Relaxed point defects in BaSr2Sc2CuLiTe2O5 (I-4m2)

Each is one defect in a periodic cell, named by the atoms that it adds and removes. Nearby atoms may have rearranged, and its site needn't be the most stable one. Unless it was free, the lattice is the bulk crystal's, which may come from another functional.

O in place of one Sc atom (Ba9Cu9Li9O46Sc17Sr18Te18, charge -4, atomic moments summing to 0.7 μB), loosely relaxed in r2SCAN:
126
Lattice="12.5737 0 0 0 12.5737 0 6.2868 6.2868 14.1469" pbc="T T T"
Ba 6.347 2.102 0.012
O 4.239 4.219 -0.001
Ba 2.15 6.287 0.003
Ba 6.294 6.287 0.018
O 4.238 8.353 -0.001
Ba 6.345 10.47 0.01
Ba 10.701 1.921 0.067
Ba 10.698 10.652 0.073
Ba 1.943 1.916 0.152
Ba 1.945 10.658 0.154
O 10.413 12.575 1.75
Sc 4.224 4.169 2.006
Sc 8.427 4.197 1.957
Sc 12.599 4.228 1.977
Sc 12.598 8.345 1.979
Sc 4.222 8.403 2.008
Sc 8.427 8.377 1.959
Sc 4.277 12.573 1.978
Sc 8.419 12.574 1.966
O 8.37 2.156 2.076
O 8.369 10.418 2.083
O 12.615 2.274 2.197
O 2.152 4.224 2.233
O 10.49 4.249 2.199
O 2.152 8.347 2.234
O 10.489 8.323 2.197
O 12.615 10.299 2.201
O 2.316 12.573 2.198
O 4.276 2.109 2.267
O 6.322 4.209 2.267
O 4.245 6.286 2.279
O 8.394 6.287 2.317
O 6.322 8.364 2.265
O 4.276 10.464 2.267
O 6.322 12.571 2.323
O 12.61 6.286 2.362
Sr 10.566 1.879 3.52
Sr 10.563 10.7 3.518
Sr 2.004 1.977 3.604
Sr 2.005 10.597 3.604
Sr 6.407 2.045 3.713
Sr 2.137 6.287 3.71
Sr 6.328 6.287 3.722
Sr 10.494 6.287 3.721
Sr 6.405 10.526 3.716
O 8.988 12.58 3.925
Te 8.439 4.135 5.433
Te 4.213 4.164 5.405
Te 12.595 4.167 5.417
Te 4.214 8.412 5.405
Te 8.439 8.436 5.434
Te 12.595 8.406 5.417
Te 4.15 12.573 5.433
Te 12.528 12.572 5.504
Te 8.189 12.568 6.016
Li 6.308 4.185 7.039
Li 14.689 4.179 7.04
Cu 4.219 6.286 7.005
Cu 8.41 6.283 7.01
Cu 12.598 6.286 7.017
Li 6.307 8.386 7.039
Li 14.689 8.394 7.039
Li 10.524 4.167 7.059
Li 10.524 8.405 7.057
Cu 4.18 10.476 7.05
Cu 12.59 10.468 7.084
Li 14.651 12.574 7.073
Cu 4.18 14.67 7.051
Cu 12.59 14.678 7.082
Li 10.505 12.571 7.187
Cu 8.401 10.359 7.267
Li 5.982 12.573 7.285
Cu 8.401 14.777 7.263
Te 6.311 6.287 8.669
Te 10.497 6.288 8.661
Te 14.704 6.288 8.669
Te 14.685 10.474 8.71
Te 14.687 14.672 8.71
Te 6.234 10.412 8.772
Te 10.542 10.441 8.781
Te 6.234 14.732 8.771
Te 10.542 14.702 8.778
Sr 8.429 8.395 10.426
Sr 12.595 8.387 10.401
Sr 8.408 12.574 10.369
Sr 12.586 12.572 10.44
Sr 16.774 12.575 10.419
Sr 8.428 16.753 10.427
Sr 12.595 16.761 10.403
Sr 16.766 16.764 10.446
Sr 16.765 8.381 10.45
O 12.581 6.288 11.739
O 8.452 6.288 11.765
O 16.767 6.286 11.844
O 6.319 8.409 11.835
O 8.413 10.504 11.828
O 6.314 12.574 11.82
O 14.688 12.574 11.824
O 8.412 14.645 11.831
O 6.318 16.739 11.835
O 10.52 8.385 11.871
O 14.665 8.397 11.861
O 12.595 10.484 11.87
O 16.783 10.503 11.861
O 10.495 12.573 11.897
O 16.782 14.647 11.86
O 12.594 14.662 11.869
O 14.667 16.749 11.857
O 10.519 16.762 11.872
Sc 6.341 6.287 12.028
Sc 10.515 6.287 12.126
Sc 14.661 6.286 12.115
Sc 6.319 10.486 12.124
Sc 14.698 10.481 12.14
Sc 6.319 14.663 12.123
Sc 14.697 14.667 12.14
Sc 10.491 10.462 12.158
Sc 10.491 14.686 12.159
O 6.416 6.286 13.91
O 14.459 6.283 14.037
O 10.586 6.287 14.106
O 6.341 10.573 14.105
O 14.649 10.604 14.111
Ba 16.786 12.574 14.135
O 14.649 14.548 14.111
O 6.339 14.577 14.106

Te in place of one Li atom (Ba9Cu9Li8O45Sc18Sr18Te19, charge +1), relaxed in r2SCAN:
126
Lattice="12.5737 0 0 0 12.5737 0 6.2868 6.2868 14.1469" pbc="T T T"
O 4.199 0.009 0.005
Ba 2.103 2.096 0.002
Ba 6.297 2.096 0.005
Ba 10.461 2.097 0.037
O 4.2 4.183 0.005
O 8.37 4.204 0.015
Ba 2.097 6.289 0.012
Ba 6.291 6.287 0.025
Ba 10.476 6.291 0.026
O 0.003 8.383 0.007
O 4.208 8.381 0.018
O 8.374 8.382 0.022
Ba 2.097 10.476 0.012
Ba 6.291 10.478 0.025
Ba 10.477 10.474 0.026
O 8.37 12.562 0.015
Sc 4.191 4.189 2.002
Sc 8.383 4.195 2.014
Sc 12.562 4.183 1.986
Sc 4.187 8.382 2.009
Sc 8.382 8.382 2.029
Sc 12.569 8.383 2.002
Sc 4.191 12.577 2.003
Sc 8.384 12.57 2.014
Sc 12.562 12.582 1.986
O 8.383 2.096 2.248
O 2.088 4.181 2.231
O 10.477 4.19 2.23
O 12.565 6.28 2.246
O 2.087 8.383 2.238
O 10.482 8.382 2.232
O 12.565 10.486 2.245
O 2.088 12.584 2.233
O 10.477 12.575 2.231
O 4.188 2.096 2.278
O 12.565 2.096 2.259
O 6.284 4.194 2.257
O 4.181 6.282 2.278
O 8.38 6.286 2.278
O 6.281 8.382 2.259
O 4.181 10.483 2.278
O 8.38 10.479 2.277
O 6.284 12.571 2.257
Sr 2.071 2.096 3.718
Sr 6.296 2.096 3.705
Sr 10.488 2.096 3.73
Sr 2.043 6.248 3.696
Sr 6.294 6.288 3.736
Sr 10.477 6.299 3.746
Sr 2.043 10.52 3.696
Sr 6.294 10.479 3.736
Sr 10.478 10.468 3.745
Te 3.99 8.389 5.236
Te 4.172 4.156 5.411
Te 8.41 4.162 5.395
Te 12.569 4.188 5.433
Te 8.371 8.383 5.425
Te 12.562 8.382 5.432
Te 4.173 12.611 5.412
Te 8.409 12.603 5.395
Te 12.569 12.579 5.434
Li 6.309 4.04 6.926
Li 6.31 12.725 6.927
Cu 4.069 6.178 6.986
Cu 8.491 6.246 6.982
Cu 8.487 10.518 6.985
Cu 4.071 10.587 6.987
Li 10.485 4.186 7.075
Li 14.638 4.162 7.074
Cu 12.574 6.284 7.059
Li 10.457 8.383 7.057
Li 14.611 8.382 7.095
Cu 12.573 10.48 7.059
Li 10.484 12.58 7.075
Li 14.638 12.603 7.074
Cu 4.193 14.669 7.12
Cu 8.415 14.67 7.071
Cu 12.579 14.67 7.067
Te 5.556 8.378 7.64
Te 6.423 5.942 8.75
Te 10.498 6.286 8.704
Te 14.681 6.272 8.708
Te 10.498 10.481 8.704
Te 14.68 10.493 8.707
Te 6.416 10.818 8.747
Te 6.31 14.67 8.721
Te 10.494 14.671 8.709
Te 14.67 14.668 8.72
Sr 8.412 8.382 10.416
Sr 12.576 8.382 10.412
Sr 12.579 12.576 10.417
Sr 12.58 16.762 10.418
Sr 16.7 8.382 10.524
Sr 8.461 12.619 10.477
Sr 16.738 12.596 10.458
Sr 8.461 16.718 10.479
Sr 16.739 16.741 10.458
O 6.294 8.382 11.817
O 8.394 6.285 11.876
O 12.578 6.289 11.874
O 16.761 6.277 11.899
O 10.481 8.382 11.896
O 14.648 8.382 11.94
O 8.394 10.48 11.876
O 12.578 10.477 11.873
O 16.761 10.486 11.9
O 6.3 12.578 11.911
O 10.503 12.575 11.928
O 14.66 12.576 11.917
O 8.404 14.669 11.923
O 12.583 14.669 11.888
O 16.765 14.669 11.906
O 6.3 16.76 11.911
O 10.503 16.762 11.93
O 14.66 16.761 11.917
Sc 6.294 6.279 12.145
Sc 6.294 10.486 12.144
Sc 10.49 6.29 12.157
Sc 14.658 6.274 12.173
Sc 10.491 10.475 12.156
Sc 14.658 10.49 12.173
Sc 6.291 14.669 12.166
Sc 10.511 14.669 12.18
Sc 14.662 14.669 12.177
O 6.292 6.311 14.136
O 6.291 10.453 14.135

Te in place of one Li atom (Ba9Cu9Li8O45Sc18Sr18Te19, charge +3), loosely relaxed in r2SCAN:
126
Lattice="12.5737 0 0 0 12.5737 0 6.2868 6.2868 14.1469" pbc="T T T"
O 8.381 0.001 0
Ba 2.111 2.095 0.018
Ba 10.461 2.095 0.008
O 4.192 4.189 -0.001
O 8.381 4.191 0.001
Ba 10.473 6.286 0.003
O -0.001 8.384 -0.001
O 4.214 8.383 0.02
O 8.36 8.383 0.02
Ba 2.098 10.482 0.001
Ba 10.473 10.48 0.001
Sc 4.189 4.185 1.993
Sc 8.384 4.185 1.995
Sc 12.574 4.17 1.972
Sc 4.192 8.384 2
Sc 8.381 8.383 1.999
Sc 12.573 8.383 1.992
Sc 4.189 12.58 1.992
Sc 8.383 12.579 1.994
Sc 12.574 12.596 1.972
O 2.093 4.181 2.225
O 10.48 4.176 2.227
O 12.575 6.278 2.233
O 12.573 10.489 2.231
O 2.092 12.586 2.227
O 10.48 12.589 2.228
O 4.198 2.097 2.273
O 8.378 2.096 2.273
O 12.57 2.097 2.258
O 6.286 4.197 2.251
O 4.189 6.287 2.296
O 8.383 6.287 2.303
O 2.097 8.381 2.281
O 10.476 8.382 2.285
O 4.185 10.479 2.299
O 8.388 10.478 2.302
O 6.286 12.574 2.254
O 6.286 8.378 2.353
Sr 2.086 2.101 3.721
Sr 6.288 2.101 3.72
Sr 10.484 2.096 3.73
Sr 2.053 6.23 3.684
Sr 10.523 6.228 3.681
Sr 6.283 6.25 3.706
Sr 2.047 10.536 3.681
Sr 6.285 10.513 3.692
Sr 10.524 10.538 3.682
Te 4.18 4.207 5.436
Te 8.398 4.198 5.432
Te 12.575 4.188 5.431
Te 3.947 8.389 5.404
Te 8.638 8.374 5.398
Te 12.574 8.383 5.418
Te 4.177 12.572 5.433
Te 8.397 12.562 5.441
Te 12.57 12.583 5.435
Li 6.289 4.034 6.952
Li 6.283 12.735 6.954
Li 10.504 4.166 7.072
Li 14.645 4.17 7.072
Cu 4.182 6.281 7.074
Cu 8.411 6.259 7.073
Cu 12.575 6.274 7.05
Te 6.28 8.383 7.076
Cu 4.161 10.508 7.07
Cu 8.385 10.484 7.072
Cu 12.569 10.492 7.052
Li 10.501 12.599 7.075
Li 14.644 12.601 7.073
Cu 4.175 14.676 7.093
Cu 8.394 14.67 7.097
Cu 12.572 14.673 7.072
Li 10.637 8.378 7.193
Li 14.511 8.386 7.192
Te 6.292 6.037 8.743
Te 10.472 6.271 8.711
Te 14.68 6.277 8.711
Te 10.46 10.488 8.707
Te 14.674 10.492 8.712
Te 6.278 10.729 8.746
Te 6.281 14.675 8.725
Te 10.482 14.668 8.713
Te 14.661 14.674 8.714
Sr 8.414 8.381 10.44
Sr 12.571 8.379 10.433
Sr 12.573 12.585 10.424
Sr 12.574 16.758 10.415
Sr 16.734 8.383 10.452
Sr 8.435 12.618 10.464
Sr 16.707 12.621 10.461
Sr 8.439 16.722 10.461
Sr 16.708 16.72 10.462
O 8.382 6.285 11.847
O 16.764 6.282 11.847
O 6.289 8.383 11.796
O 8.381 10.479 11.847
O 16.764 10.485 11.846
O 12.574 6.288 11.875
O 10.468 8.383 11.894
O 14.672 8.383 11.893
O 12.573 10.473 11.871
O 6.283 12.573 11.865
O 10.488 12.576 11.918
O 14.657 12.577 11.918
O 8.392 14.672 11.912
O 12.573 14.675 11.889
O 16.754 14.67 11.913
O 6.286 16.768 11.863
O 10.49 16.763 11.92
O 14.654 16.763 11.918
Sc 6.285 6.289 12.146
Sc 6.285 10.478 12.145
Sc 10.484 6.286 12.15
Sc 14.663 6.287 12.154
Sc 10.484 10.481 12.152
Sc 14.662 10.481 12.153
Sc 6.286 14.671 12.152
Sc 10.499 14.669 12.174
Sc 14.646 14.67 12.174
O 6.285 6.31 14.126
O 10.48 6.288 14.144
Ba 12.574 8.382 14.144
O 6.284 10.455 14.126
Ba 8.384 12.572 14.144
Ba 12.575 12.559 14.128
Ba 12.576 16.78 14.143

Te in place of one Li atom (Ba9Cu9Li8O45Sc18Sr18Te19, charge -1), loosely relaxed in r2SCAN:
126
Lattice="12.5737 0 0 0 12.5737 0 6.2868 6.2868 14.1469" pbc="T T T"
O 8.384 4.178 0.004
Ba 10.485 6.281 0.005
O 8.401 8.39 -0.001
Ba 6.29 10.472 0.008
Ba 10.49 10.476 -0.001
O 8.38 12.565 0.01
Sc 4.181 8.371 1.913
Sc 12.529 4.148 1.973
Sc 4.2 4.163 1.967
Sc 8.376 4.178 2.005
Sc 8.382 8.379 2.003
Sc 12.559 8.376 1.983
Sc 4.2 12.584 1.977
Sc 8.368 12.559 2.016
Sc 12.542 12.587 1.984
O 4.172 6.237 2.064
O 2.066 8.363 2.116
O 4.17 10.502 2.115
O 2.078 4.126 2.202
O 12.525 6.259 2.221
O 6.283 8.371 2.167
O 10.472 8.379 2.235
O 12.548 10.483 2.235
O 2.083 12.608 2.221
O 4.198 2.087 2.346
O 8.36 2.083 2.281
O 12.542 2.083 2.293
O 6.282 4.179 2.263
O 10.458 4.167 2.26
O 8.377 6.276 2.256
O 8.361 10.469 2.281
O 6.277 12.56 2.282
O 10.46 12.565 2.262
Sr 1.977 6.14 3.62
Sr 2.029 10.555 3.645
Sr 2.098 2.091 3.747
Sr 10.449 2.081 3.746
Sr 6.27 6.287 3.704
Sr 10.462 6.294 3.742
Sr 6.235 10.429 3.749
Sr 10.462 10.451 3.747
Sr 6.272 2.093 3.772
Te 3.802 8.236 4.731
Te 8.376 4.189 5.444
Te 12.56 4.178 5.445
Te 8.407 8.356 5.41
Te 12.6 8.384 5.444
Te 12.557 12.575 5.443
Te 4.204 4.305 5.516
Te 4.177 12.544 5.494
Te 8.365 12.545 5.452
Te 5.19 8.654 6.99
Li 6.331 4.217 7.132
Li 10.463 4.199 7.082
Li 14.657 4.226 7.093
Cu 8.415 6.301 7.08
Cu 12.587 6.294 7.055
Li 10.475 8.375 7.05
Li 14.881 8.441 7.059
Cu 8.424 10.441 7.073
Cu 12.571 10.477 7.06
Li 6.317 12.554 7.122
Li 10.462 12.558 7.084
Li 14.628 12.59 7.102
Cu 4.208 14.718 7.07
Cu 8.38 14.659 7.067
Cu 12.585 14.668 7.087
Cu 4.313 6.154 7.513
Cu 4.177 10.885 7.504
Te 10.515 6.284 8.715
Te 10.501 10.472 8.719
Te 6.304 14.662 8.728
Te 10.486 14.668 8.71
Te 14.683 14.691 8.717
Te 14.642 6.298 8.753
Te 14.592 10.532 8.8
Te 6.482 6.15 8.937
Te 6.463 10.629 8.977
Sr 8.417 8.377 10.421
Sr 12.59 8.379 10.413
Sr 16.797 8.382 10.38
Sr 12.583 12.583 10.426
Sr 16.774 12.589 10.443
Sr 12.596 16.771 10.413
Sr 16.789 16.767 10.421
Sr 8.438 12.606 10.469
Sr 8.432 16.727 10.457
O 12.596 6.29 11.885
O 16.775 6.289 11.884
O 6.308 8.379 11.914
O 10.502 8.376 11.852
O 14.689 8.38 11.917
O 12.591 10.472 11.891
O 16.771 10.476 11.884
O 10.51 12.564 11.923
O 14.679 12.58 11.926
O 8.401 14.667 11.913
O 12.597 14.675 11.862
O 16.772 14.675 11.874
O 10.513 16.771 11.911
O 14.683 16.765 11.906
O 8.416 6.281 11.953
O 8.415 10.478 11.96
O 6.299 12.583 11.971
O 6.301 16.75 11.976
Sc 6.306 6.278 12.126
Sc 10.504 6.297 12.145
Sc 14.683 6.283 12.146
Sc 6.301 10.479 12.128
Sc 10.504 10.455 12.144
Sc 14.681 10.478 12.143
Sc 10.512 14.674 12.119
Sc 6.286 14.668 12.157
Sc 14.684 14.675 12.152
O 18.833 6.308 14.144
O 10.522 6.369 14.138
Ba 8.37 8.376 14.129
Ba 12.605 8.375 14.141
Ba 16.759 8.37 14.101
O 10.522 10.365 14.132
O 18.822 10.437 14.14
Ba 8.388 12.567 14.121
Ba 12.578 12.569 14.142
O 10.508 14.677 14.079
O 18.819 14.665 14.145
Ba 8.384 16.762 14.126

Te in place of one Li atom (Ba9Cu9Li8O45Sc18Sr18Te19, charge -3), loosely relaxed in r2SCAN:
126
Lattice="12.5737 0 0 0 12.5737 0 6.2868 6.2868 14.1469" pbc="T T T"
O 12.528 0.034 0.004
O 8.373 4.194 0.018
O 12.529 4.16 0.005
Ba 6.271 6.292 0.038
O 8.416 8.381 0.001
Ba 6.272 10.473 0.037
O 8.372 12.572 0.018
O 2.007 8.388 1.884
Sc 4.149 8.384 1.946
Sc 4.198 4.171 1.974
Sc 8.365 4.201 2.022
Sc 12.534 4.174 1.982
Sc 8.37 8.382 2.011
Sc 12.528 8.382 1.958
Sc 4.197 12.595 1.973
Sc 8.364 12.565 2.021
Sc 12.533 12.593 1.981
O 4.164 6.239 2.057
O 4.165 10.527 2.053
O 2.072 4.15 2.197
O 12.521 6.275 2.237
O 6.288 8.383 2.157
O 12.519 10.493 2.233
O 2.072 12.615 2.195
O 4.193 2.097 2.329
O 8.357 2.097 2.287
O 12.528 2.097 2.296
O 6.278 4.194 2.28
O 10.451 4.187 2.273
O 8.359 6.287 2.285
O 10.447 8.383 2.281
O 8.36 10.479 2.283
O 6.278 12.573 2.281
O 10.451 12.58 2.274
Sr 2.02 6.221 3.629
Sr 2.018 10.546 3.627
Sr 2.075 2.096 3.713
Sr 10.441 2.096 3.744
Sr 6.276 2.097 3.757
Sr 6.228 6.34 3.784
Sr 10.45 6.317 3.756
Sr 6.229 10.427 3.782
Sr 10.45 10.45 3.756
Te 3.87 8.386 4.689
Te 4.159 4.197 5.423
Te 12.553 4.191 5.44
Te 4.159 12.57 5.42
Te 12.552 12.573 5.442
Te 8.352 4.204 5.458
Te 8.366 8.383 5.461
Te 12.62 8.382 5.458
Te 8.35 12.561 5.459
Li 10.472 8.383 7.049
Li 15.089 8.379 7.03
Cu 4.161 10.581 7.049
Li 10.451 4.217 7.083
Li 14.655 4.209 7.08
Li 6.256 4.264 7.123
Cu 4.165 6.175 7.068
Cu 8.367 6.298 7.135
Cu 12.594 6.295 7.088
Cu 8.366 10.466 7.135
Cu 12.595 10.469 7.089
Li 6.253 12.498 7.123
Li 10.449 12.549 7.084
Li 14.657 12.554 7.078
Cu 4.194 14.669 7.071
Cu 8.364 14.671 7.076
Cu 12.589 14.669 7.062
Te 5.314 8.38 7.458
Te 10.511 6.289 8.726
Te 10.511 10.477 8.726
Te 6.288 14.668 8.71
Te 10.497 14.671 8.702
Te 14.674 14.667 8.696
Te 14.647 6.249 8.757
Te 14.651 10.512 8.753
Te 6.526 5.973 9.056
Te 6.535 10.796 9.06
Sr 8.365 8.382 10.361
Sr 12.616 8.382 10.385
Sr 16.844 8.383 10.41
Sr 12.61 12.558 10.42
Sr 16.779 12.574 10.414
Sr 12.609 16.78 10.42
Sr 16.777 16.762 10.415
Sr 8.479 12.655 10.502
Sr 8.479 16.683 10.507
O 10.497 8.382 11.824
O 12.617 14.669 11.835
O 16.759 14.669 11.825
O 12.604 6.305 11.878
O 16.775 6.276 11.926
O 6.335 8.382 11.947
O 14.686 8.382 11.937
O 12.605 10.46 11.878
O 16.776 10.488 11.927
O 10.548 12.564 11.929
O 14.683 12.575 11.917
O 10.548 16.774 11.931
O 14.682 16.763 11.919
O 8.434 6.273 12.012
O 8.435 10.493 12.016
O 6.296 12.599 12.037
O 8.407 14.669 11.982
O 6.297 16.739 12.038
Sc 6.324 6.264 12.12
Sc 10.512 6.314 12.145
Sc 6.325 10.502 12.12
Sc 10.512 10.451 12.144
Sc 10.549 14.669 12.14
Sc 14.686 6.287 12.153
Sc 14.686 10.478 12.153
Sc 6.26 14.669 12.167
Sc 14.686 14.669 12.154
O 10.559 6.407 14.134
Ba 8.37 8.383 14.097
Ba 12.61 8.383 14.137
Ba 16.78 8.384 14.09
O 10.557 10.362 14.134
Ba 8.39 12.583 14.135
Ba 16.773 12.556 14.137
O 10.575 14.664 14.074
O 18.662 14.668 14.137
Ba 8.386 16.753 14.131
Ba 16.773 16.783 14.138

Te in place of one Li atom (Ba9Cu9Li8O45Sc18Sr18Te19, charge -2, atomic moments summing to 0.6 μB), loosely relaxed in r2SCAN:
126
Lattice="12.5737 0 0 0 12.5737 0 6.2868 6.2868 14.1469" pbc="T T T"
O 8.378 0.007 0.009
O 8.379 4.186 0.009
Ba 6.279 6.291 0.014
Ba 6.28 10.474 0.013
Sc 4.167 8.383 1.919
Sc 4.197 4.172 1.966
Sc 8.369 4.194 2.011
Sc 12.539 4.168 1.98
O 2.028 8.384 1.951
Sc 8.378 8.382 1.998
Sc 12.541 8.383 1.962
Sc 4.197 12.594 1.966
Sc 8.369 12.572 2.011
Sc 12.538 12.598 1.98
O 4.169 6.242 2.053
O 6.291 8.383 2.137
O 4.17 10.523 2.052
O 2.079 4.147 2.209
O 12.53 6.273 2.228
O 12.529 10.494 2.226
O 2.079 12.619 2.208
O 4.196 2.096 2.343
O 8.358 2.097 2.283
O 12.543 2.096 2.294
O 6.277 4.19 2.269
O 10.458 4.184 2.261
O 8.368 6.285 2.27
O 10.458 8.383 2.261
O 8.368 10.481 2.267
O 6.278 12.574 2.271
O 10.457 12.582 2.261
Sr 2.022 6.208 3.622
Sr 2.021 10.558 3.621
Sr 2.099 2.096 3.738
Sr 10.45 2.096 3.735
Sr 6.243 6.324 3.734
Sr 10.458 6.312 3.743
Sr 6.244 10.442 3.734
Sr 10.458 10.456 3.743
Sr 6.268 2.096 3.766
Te 3.871 8.383 4.678
Te 8.37 4.202 5.444
Te 12.562 4.189 5.436
Te 8.375 8.384 5.439
Te 12.618 8.383 5.447
Te 8.37 12.563 5.446
Te 12.562 12.576 5.44
Te 4.184 4.266 5.491
Te 4.184 12.498 5.49
Li 10.475 8.382 7.042
Li 14.998 8.383 7.029
Li 6.311 4.21 7.119
Li 10.464 4.208 7.079
Li 14.652 4.213 7.098
Cu 8.394 6.303 7.101
Cu 12.585 6.293 7.068
Cu 8.393 10.462 7.104
Cu 12.586 10.472 7.068
Li 6.309 12.555 7.119
Li 10.463 12.558 7.081
Li 14.653 12.55 7.098
Cu 4.205 14.668 7.054
Cu 8.375 14.67 7.071
Cu 12.59 14.671 7.072
Te 5.198 8.38 7.215
Cu 4.26 6.027 7.491
Cu 4.26 10.734 7.491
Te 10.509 6.289 8.72
Te 10.51 10.476 8.719
Te 6.299 14.67 8.728
Te 10.493 14.671 8.709
Te 14.679 14.667 8.706
Te 14.611 6.255 8.791
Te 14.612 10.508 8.795
Te 6.489 6.058 8.992
Te 6.489 10.707 8.991
Sr 8.391 8.382 10.399
Sr 12.595 8.382 10.409
Sr 16.819 8.382 10.376
Sr 12.594 12.569 10.427
Sr 16.775 12.578 10.429
Sr 12.595 16.769 10.426
Sr 16.775 16.76 10.429
Sr 8.448 12.631 10.486
Sr 8.449 16.708 10.488
O 10.495 8.382 11.833
O 12.604 14.669 11.85
O 16.761 14.669 11.842
O 12.592 6.299 11.89
O 16.773 6.286 11.9
O 6.313 8.382 11.921
O 14.686 8.382 11.925
O 12.592 10.466 11.89
O 16.773 10.478 11.901
O 10.523 12.563 11.921
O 14.679 12.575 11.924
O 8.398 14.669 11.95
O 10.523 16.774 11.924
O 14.678 16.762 11.925
O 8.417 6.283 11.96
O 8.417 10.482 11.962
O 6.294 12.591 12.007
O 6.294 16.747 12.007
Sc 6.307 6.275 12.125
Sc 10.501 6.309 12.143
Sc 14.68 6.287 12.145
Sc 6.308 10.491 12.125
Sc 10.501 10.456 12.141
Sc 14.68 10.478 12.145
Sc 10.524 14.669 12.124
Sc 14.684 14.669 12.149
Sc 6.266 14.669 12.158
O 18.827 6.324 14.145
O 10.527 6.405 14.13
Ba 8.366 8.383 14.117
Ba 12.605 8.382 14.14
Ba 16.766 8.384 14.09
O 10.525 10.363 14.129
O 18.828 10.442 14.145
Ba 8.385 12.585 14.127
Ba 16.77 12.562 14.143
O 10.543 14.665 14.066
O 14.705 14.668 14.141
O 18.717 14.669 14.133
Ba 8.383 16.752 14.127
Ba 16.769 16.776 14.143

Te in place of one Ba atom (Ba8Cu9Li9O45Sc18Sr18Te19, charge -2), relaxed in r2SCAN:
126
Lattice="12.5737 0 0 0 12.5737 0 6.2868 6.2868 14.1469" pbc="T T T"
O 8.4 0.001 0.004
O 12.516 0.001 0.003
Ba 2.034 2.041 0.038
Ba 6.304 2.106 0.035
Ba 2.09 6.286 0.005
Ba 2.033 10.533 0.039
Ba 6.305 10.467 0.033
O 4.204 12.573 0.007
Sc 4.223 4.238 1.917
Sc 4.224 8.334 1.918
Sc 8.347 4.216 1.954
Sc 12.574 4.204 1.994
Sc 8.347 8.358 1.954
Sc 12.575 8.37 1.995
Sc 4.196 12.574 2.02
Sc 8.383 12.574 2.011
Sc 12.546 12.574 2.015
O 2.081 12.574 2.23
O 6.292 12.573 2.238
O 4.193 2.088 2.34
O 8.384 2.093 2.278
O 12.567 2.099 2.26
O 6.284 4.123 2.321
O 2.086 4.197 2.259
O 10.476 4.194 2.259
O 8.416 6.287 2.292
O 12.566 6.287 2.272
O 2.086 8.376 2.259
O 10.476 8.379 2.259
O 6.285 8.451 2.322
O 4.194 10.486 2.339
O 8.383 10.481 2.276
O 12.568 10.476 2.261
O 10.471 12.574 2.283
O 4.086 6.286 2.49
Sr 2.116 2.125 3.726
Sr 10.463 2.119 3.724
Sr 6.269 6.288 3.656
Sr 10.47 6.288 3.727
Sr 2.116 10.451 3.726
Sr 10.463 10.456 3.723
Sr 6.275 2.103 3.75
Sr 2.079 6.288 3.78
Sr 6.275 10.472 3.753
Te 8.379 4.196 5.449
Te 12.561 4.185 5.445
Te 12.562 8.392 5.448
Te 4.192 12.574 5.442
Te 8.383 12.576 5.438
Te 12.58 12.577 5.411
Te 4.202 4.193 5.468
Te 4.201 8.382 5.466
Te 8.379 8.382 5.451
Li 10.491 12.575 7.048
Li 6.289 4.2 7.081
Li 10.469 4.174 7.078
Li 14.674 4.184 7.065
Cu 4.209 6.289 7.068
Cu 8.372 6.288 7.068
Cu 12.575 6.288 7.065
Li 6.289 8.374 7.08
Li 10.469 8.404 7.079
Li 14.676 8.392 7.065
Cu 4.186 10.472 7.066
Cu 8.405 10.481 7.076
Cu 12.574 10.493 7.07
Li 6.285 12.576 7.067
Li 14.666 12.574 7.057
Cu 4.188 14.676 7.069
Cu 8.406 14.673 7.077
Cu 12.572 14.658 7.068
Te 6.29 6.288 8.725
Te 10.47 6.289 8.682
Te 14.687 6.289 8.687
Te 6.299 10.479 8.702
Te 10.488 10.509 8.71
Te 14.674 10.484 8.682
Te 10.487 14.642 8.71
Te 6.302 14.671 8.704
Te 14.674 14.664 8.681
Sr 12.598 8.337 10.348
Sr 8.391 8.384 10.407
Sr 16.755 8.402 10.414
Sr 8.371 12.574 10.381
Sr 16.784 12.574 10.375
Sr 16.755 16.746 10.413
Sr 8.391 16.765 10.407
Sr 12.598 16.811 10.351
Sr 12.621 12.575 10.483
O 12.577 10.343 11.676
O 12.577 14.807 11.681
O 10.481 8.341 11.799
O 8.432 10.53 11.819
O 14.781 12.574 11.755
O 8.432 14.62 11.819
O 10.479 16.807 11.8
O 8.375 6.288 11.896
O 12.585 6.288 11.888
O 16.774 6.288 11.851
O 6.306 8.39 11.895
O 14.693 8.376 11.877
O 16.785 10.476 11.862
O 6.312 12.574 11.871
O 16.785 14.673 11.862
O 6.305 16.758 11.895
O 14.696 16.772 11.878
Sc 6.276 6.288 12.143
Sc 14.675 6.288 12.146
Sc 6.296 10.487 12.132
Sc 6.295 14.662 12.132
Sc 10.484 6.288 12.152
Sc 10.523 10.359 12.21
Sc 14.618 10.51 12.161
O 10.659 12.574 12.233
Sc 14.619 14.639 12.163
Sc 10.522 14.79 12.212
Te 12.081 12.573 13.877
Ba 16.744 8.404 14.134
O 10.229 10.047 14.136
O 14.816 10.333 14.133
O 6.305 10.503 14.133
Ba 16.694 12.574 14.119
O 6.305 14.644 14.133
O 14.817 14.814 14.134
O 10.227 15.099 14.137
Ba 16.746 16.746 14.135
